Relaxed point defects in Bi2O3 (Fd-3m)

Each is one defect in a periodic cell, named by the atoms that it adds and removes. Nearby atoms may have rearranged, and its site needn't be the most stable one. Unless it was free, the lattice is the bulk crystal's, which may come from another functional.

F in place of one O atom (Bi32FO47, charge +1), loosely relaxed in r2SCAN+rVV10:
80
Lattice="0 11.1816 0 -11.1816 0 0 0 0 11.1816" pbc="T T T"
O -0.003 2.267 0.031
O -5.572 3.341 0.02
O -8.369 2.771 0.529
O -2.772 8.399 0.52
Bi -1.398 1.375 1.38
Bi -6.958 1.467 1.449
Bi -9.726 4.151 1.422
Bi -4.206 4.244 1.378
Bi -6.939 6.969 1.359
Bi -1.434 7.004 1.406
Bi -4.151 9.754 1.423
Bi -9.995 9.686 1.499
O -0.006 0.035 2.283
O -5.569 5.609 2.258
O -0.468 8.458 2.721
O -8.374 0.559 2.76
O -10.626 2.814 2.815
O -6.08 2.812 2.81
O -8.368 5.048 2.797
O -2.786 6.169 2.796
O -5.04 8.392 2.789
O -2.771 10.642 2.782
O -5.567 0.021 3.323
O -11.174 5.623 3.333
Bi -9.733 1.421 4.16
Bi -4.199 1.385 4.225
Bi -7.011 4.176 4.176
Bi -1.342 4.234 4.227
Bi -9.771 6.958 4.216
Bi -4.175 7.016 4.17
Bi -6.939 9.828 4.206
Bi -1.432 9.769 4.182
O -2.785 8.384 5.028
O -8.371 2.801 5.055
O -7.825 0.002 5.585
O -3.277 0.005 5.585
O -5.567 2.237 5.607
O -11.178 3.352 5.622
O -8.879 5.595 5.586
O -2.255 5.595 5.586
O -11.173 7.829 5.558
O -5.568 8.941 5.571
O -2.784 2.804 6.141
O -8.368 8.384 6.114
Bi -4.205 9.809 6.943
Bi -6.942 1.351 6.973
Bi -1.435 1.421 6.988
Bi -9.778 4.235 6.953
Bi -4.173 4.16 7.015
Bi -1.342 6.949 6.953
Bi -7.011 7.012 6.998
Bi -9.725 9.753 7.024
O -11.178 5.56 7.849
O -5.571 11.161 7.858
O -2.778 0.552 8.391
O -5.044 2.788 8.393
O -2.784 5.022 8.377
O -8.372 6.144 8.379
O -10.626 8.366 8.368
O -6.079 8.372 8.368
O -8.369 10.632 8.411
O -0.472 2.727 8.456
O -5.568 5.576 8.926
O -0.005 11.151 8.9
Bi -9.989 1.509 9.668
Bi -6.957 9.724 9.72
Bi -4.16 1.424 9.763
Bi -6.942 4.215 9.825
Bi -1.435 4.189 9.768
Bi -4.199 6.95 9.789
Bi -9.732 7.027 9.766
Bi -1.399 9.806 9.802
O -2.777 2.79 10.648
O -8.372 8.419 10.64
O -0.006 8.913 11.145
F -9.197 0.005 11.176
O -2.233 0.003 11.179
O -7.826 5.596 11.179
O -3.279 5.595 11.176
O -5.566 7.839 11.16

F in place of one O atom (Bi32FO47, charge -1), loosely relaxed in r2SCAN+rVV10:
80
Lattice="0 11.1816 0 -11.1816 0 0 0 0 11.1816" pbc="T T T"
O -0.044 2.322 0.034
O -7.889 5.604 0
O -5.617 3.422 0.116
O -2.815 8.405 0.516
O -8.356 2.745 0.657
Bi -9.768 10.108 1.07
Bi -6.978 7.01 1.32
Bi -1.402 1.405 1.402
Bi -9.752 4.142 1.427
Bi -1.424 7.054 1.397
Bi -4.144 9.792 1.384
Bi -4.21 4.331 1.458
Bi -6.767 1.592 1.574
O -0.043 0.025 2.299
O -5.599 5.706 2.279
O -8.362 0.639 2.702
O -5.084 8.444 2.736
O -10.668 2.81 2.821
O -8.394 5.07 2.805
O -2.836 6.172 2.758
O -0.577 8.346 2.835
O -2.813 10.648 2.775
O -5.973 3.007 3.004
O -0.042 5.585 3.31
O -5.606 0.108 3.429
Bi -9.744 1.397 4.13
Bi -4.221 7.062 4.121
Bi -1.421 9.781 4.13
Bi -1.386 4.218 4.228
Bi -9.89 6.992 4.186
Bi -6.979 9.859 4.17
Bi -4.202 1.464 4.322
Bi -7.101 4.274 4.278
O -2.833 8.421 5.017
O -8.399 2.791 5.055
O -5.596 8.911 5.476
O -7.888 0 5.577
O -3.308 0.001 5.588
O -0.048 3.305 5.598
O -9.079 5.588 5.593
O -2.261 5.593 5.588
O -0.04 7.862 5.597
O -5.599 2.255 5.708
O -8.395 8.378 6.097
O -2.836 2.763 6.162
Bi -7.103 6.907 6.903
Bi -4.206 9.724 6.854
Bi -6.992 1.304 7.009
Bi -1.425 1.403 7.046
Bi -9.902 4.189 6.996
Bi -1.386 6.951 6.965
Bi -9.75 9.755 7.037
Bi -4.228 4.108 7.071
O -5.614 11.068 7.761
O -0.049 5.583 7.886
O -5.975 8.18 8.171
O -2.821 0.535 8.403
O -0.577 2.822 8.36
O -2.838 5.009 8.42
O -8.399 6.14 8.388
O -10.667 8.363 8.37
O -8.355 10.527 8.434
O -5.095 2.73 8.452
O -5.603 5.473 8.917
O -0.042 11.15 8.859
Bi -6.766 9.611 9.587
Bi -4.207 6.856 9.715
Bi -4.155 1.38 9.804
Bi -1.427 4.132 9.782
Bi -9.745 7.054 9.785
Bi -1.401 9.781 9.773
Bi -6.993 4.173 9.878
Bi -9.772 1.12 10.065
O -8.361 8.482 10.542
O -2.822 2.777 10.661
F -7.542 0.155 11.027
O -5.607 7.751 11.071
O -2.21 0.002 11.178
O -3.311 5.592 11.179
O -0.045 8.883 11.153

F in place of one O atom (Bi32FO47, atomic moments summing to 0.7 μB), loosely relaxed in r2SCAN+rVV10:
80
Lattice="0 11.1816 0 -11.1816 0 0 0 0 11.1816" pbc="T T T"
O -2.214 11.175 0.005
O -0.067 2.326 0.11
O -5.592 3.387 0.059
O -2.799 8.402 0.525
O -8.374 2.784 0.596
Bi -9.958 9.962 1.218
Bi -6.965 6.997 1.341
Bi -1.468 1.39 1.424
Bi -9.742 4.164 1.446
Bi -4.211 4.289 1.415
Bi -1.409 7.046 1.407
Bi -4.164 9.763 1.411
Bi -6.888 1.524 1.491
O -5.587 5.659 2.266
O -0.072 0.084 2.361
O -8.387 0.619 2.736
O -0.443 8.477 2.702
O -8.375 5.086 2.807
O -2.802 6.193 2.775
O -5.078 8.412 2.768
O -2.798 10.639 2.775
O -10.639 2.852 2.863
O -6.04 2.9 2.898
O -0.022 5.63 3.325
O -5.583 0.06 3.366
Bi -4.188 7.038 4.146
Bi -1.405 9.771 4.135
Bi -9.732 1.428 4.166
Bi -7.043 4.226 4.216
Bi -1.344 4.226 4.239
Bi -9.809 6.984 4.191
Bi -6.964 9.843 4.179
Bi -4.208 1.424 4.268
O -2.799 8.406 4.995
O -8.378 2.817 5.082
O -5.584 8.93 5.521
O -7.847 0.01 5.569
O -3.297 0.012 5.59
O -0.026 3.33 5.649
O -8.967 5.599 5.582
O -2.254 5.595 5.587
O -0.02 7.843 5.551
O -5.577 2.256 5.659
O -8.376 8.377 6.077
O -2.79 2.784 6.191
Bi -7.044 6.973 6.949
Bi -4.207 9.77 6.896
Bi -6.969 1.332 6.987
Bi -1.414 1.407 7.038
Bi -4.195 4.133 7.045
Bi -9.799 4.22 6.968
Bi -1.344 6.942 6.958
Bi -9.741 9.733 7.014
O -5.588 11.124 7.806
O -0.027 5.535 7.866
O -10.638 8.321 8.328
O -6.039 8.286 8.278
O -2.801 0.549 8.406
O -5.087 2.764 8.419
O -2.792 4.983 8.396
O -8.379 6.118 8.361
O -8.373 10.577 8.396
O -0.422 2.67 8.514
O -5.581 5.524 8.91
O -0.066 11.073 8.857
Bi -6.887 9.688 9.658
Bi -4.172 1.41 9.777
Bi -1.418 4.144 9.777
Bi -6.97 4.198 9.846
Bi -4.211 6.909 9.752
Bi -9.732 7.019 9.755
Bi -1.468 9.756 9.79
Bi -9.996 1.297 9.886
O -2.802 2.777 10.648
O -8.385 8.444 10.568
F -8.144 0.037 11.144
O -5.585 7.8 11.12
O -0.072 8.821 11.096
O -7.85 5.612 11.171
O -3.301 5.59 11.168
